Relaxed crystal structures

TaNF (P4/nmm), relaxed in r2SCAN:
{"group": "P4/nmm", "origin": 2, "cell": {"a": 3.02, "c": 8.318}, "sites": [["Ta", "2c", 0.25, 0.25, 0.148], ["N", "2c", 0.25, 0.25, 0.8711], ["F", "2c", 0.25, 0.25, 0.3714]]}

TaNF (P21/c), relaxed in r2SCAN:
{"group": "P2_1/c", "cell": {"a": 6.517, "b": 4.651, "c": 5.976, "beta": 124.85}, "sites": [["Ta", "4e", 0.1942, 0.0016, -0.0382], ["N", "4e", 0.1354, 0.222, 0.1995], ["F", "4e", 0.5867, 0.1941, 0.2032]]}

TaNF (I4/mmm), relaxed in r2SCAN:
{"group": "I4/mmm", "cell": {"a": 8.848, "c": 4.135}, "sites": [["Ta", "8i", 0.3323, 0, 0], ["N", "8j", 0.1731, 0.5, 0], ["F", "8h", 0.1552, 0.1552, 0]]}

TaNF (C2/m), relaxed in r2SCAN:
{"group": "C2/m", "cell": {"a": 9.748, "b": 8.849, "c": 8.415, "beta": 115.76}, "sites": [["Ta", "4g", 0, 0.1524, 0], ["Ta", "4h", 0, 0.1666, 0.5], ["Ta", "4i", 0.1688, 0, 0.3172], ["Ta", "4i", 0.1786, 0, 0.8583], ["N", "4i", 0.1551, 0, 0.5766], ["N", "4i", 0.206, 0, 0.1041], ["N", "8j", 0.0047, 0.1597, 0.7459], ["F", "8j", 0.1553, 0.3385, 0.0881], ["F", "8j", 0.1573, 0.3414, 0.5673]]}

TaNF (C2), relaxed in r2SCAN:
{"group": "C2", "cell": {"a": 9.032, "b": 5.183, "c": 10.335, "beta": 90.15}, "sites": [["Ta", "2a", 0, 0, 0], ["Ta", "2b", 0, 0.3272, 0.5], ["Ta", "4c", 0.1599, 0.8485, 0.5001], ["Ta", "4c", 0.1652, 0.5083, 0.2761], ["N", "4c", 0.0036, 0.6599, 0.373], ["N", "4c", 0.1716, 0.187, 0.3745], ["N", "4c", 0.177, 0.1766, 0.627], ["F", "4c", 0.0716, 0.2802, 0.117], ["F", "4c", 0.1243, 0.7743, 0.1175], ["F", "4c", 0.1617, 0.9499, 0.8822]]}

TaNF (P21/c), relaxed in r2SCAN:
{"group": "P2_1/c", "cell": {"a": 5.314, "b": 4.977, "c": 5.315, "beta": 103.33}, "sites": [["Ta", "4e", 0.3364, 0.0418, 0.2164], ["N", "4e", 0.4054, 0.7469, 0.4772], ["F", "4e", 0.0693, 0.2944, 0.3825]]}

TaNF (P63/mmc), relaxed in r2SCAN:
{"group": "P6_3/mmc", "cell": {"a": 7.743, "c": 4.168}, "sites": [["Ta", "6h", 0.1555, 0.311, 0.25], ["N", "6h", 0.8419, 0.6838, 0.25], ["F", "6h", 0.4407, 0.8814, 0.25]]}

HfNF (P63/mmc), relaxed in r2SCAN:
{"group": "P6_3/mmc", "cell": {"a": 8.14, "c": 4.275}, "sites": [["Hf", "6h", 0.162, 0.324, 0.25], ["N", "6h", 0.8602, 0.7204, 0.25], ["F", "6h", 0.4393, 0.8786, 0.25]]}

HfNF (I4/mmm), relaxed in r2SCAN:
{"group": "I4/mmm", "cell": {"a": 9.257, "c": 4.256}, "sites": [["Hf", "8i", 0.3224, 0, 0], ["N", "8j", 0.1519, 0.5, 0], ["F", "8h", 0.1568, 0.1568, 0]]}

TaNF (P-6m2), relaxed in r2SCAN:
{"group": "P-6m2", "cell": {"a": 7.745, "c": 4.184}, "sites": [["Ta", "3j", 0.1482, 0.8518, 0], ["Ta", "3k", 0.8394, 0.1606, 0.5], ["N", "3j", 0.8325, 0.1675, 0], ["N", "3k", 0.1427, 0.8573, 0.5], ["F", "3j", 0.4402, 0.5598, 0], ["F", "3k", 0.5571, 0.4429, 0.5]]}

TaNF (I4/m), relaxed in r2SCAN:
{"group": "I4/m", "cell": {"a": 12.388, "c": 4.218}, "sites": [["Ta", "8h", 0.1604, 0.0975, 0], ["Ta", "8h", 0.0472, 0.2307, 0.5], ["N", "8h", 0.0564, 0.2271, 0], ["N", "8h", 0.1558, 0.0985, 0.5], ["F", "8h", 0.2972, 0.1807, 0], ["F", "8h", 0.3722, 0.0055, 0.5]]}

TaNF (C2/m), relaxed in r2SCAN:
{"group": "C2/m", "cell": {"a": 12.685, "b": 4.153, "c": 6.587, "beta": 104.02}, "sites": [["Ta", "4i", 0.7529, 0, 0.6619], ["Ta", "4i", 0.8859, 0, 0.2817], ["F", "4i", 0.8567, 0, 0.9672], ["N", "4i", 0.7349, 0, 0.337], ["F", "4i", 0.9392, 0, 0.6178], ["N", "4i", 0.6087, 0, 0.7227]]}

TaNF (Cc), relaxed in r2SCAN:
{"group": "Cc", "cell": {"a": 20.462, "b": 5.964, "c": 5.173, "beta": 99.26}, "sites": [["Ta", "4a", 0, 0.1206, 0], ["Ta", "4a", 0, 0.3734, 0.4753], ["Ta", "4a", 0.1242, 0.3329, 0.8948], ["Ta", "4a", 0.3758, 0.1675, 0.2371], ["N", "4a", 0.0644, 0.1257, 0.7006], ["N", "4a", 0.0691, 0.3843, 0.1859], ["N", "4a", 0.4309, 0.1157, 0.5978], ["N", "4a", 0.4356, 0.3743, 0.1188], ["F", "4a", 0.1814, 0.4043, 0.6212], ["F", "4a", 0.1888, 0.1414, 0.066], ["F", "4a", 0.3114, 0.3589, 0.3277], ["F", "4a", 0.3187, 0.0961, 0.8898]]}

HfNF (Cc), relaxed in r2SCAN:
{"group": "Cc", "cell": {"a": 18.36, "b": 6.27, "c": 5.967, "beta": 97.66}, "sites": [["Hf", "4a", 0, 0.1347, 0], ["Hf", "4a", 0.055, 0.3913, 0.6001], ["Hf", "4a", 0.1699, 0.2052, 1.1586], ["Hf", "4a", 0.3842, 0.1214, 0.143], ["N", "4a", 0.0975, 0.2026, 0.866], ["N", "4a", 0.0708, 0.2882, 0.2822], ["N", "4a", 0.448, 0.0744, 0.4756], ["N", "4a", 0.46, 0.3589, 0.1409], ["F", "4a", 0.1746, 0.476, 0.6163], ["F", "4a", 0.2064, -0.0594, -0.0181], ["F", "4a", 0.2846, 0.271, 0.1923], ["F", "4a", 0.3299, 0.1289, 0.8053]]}
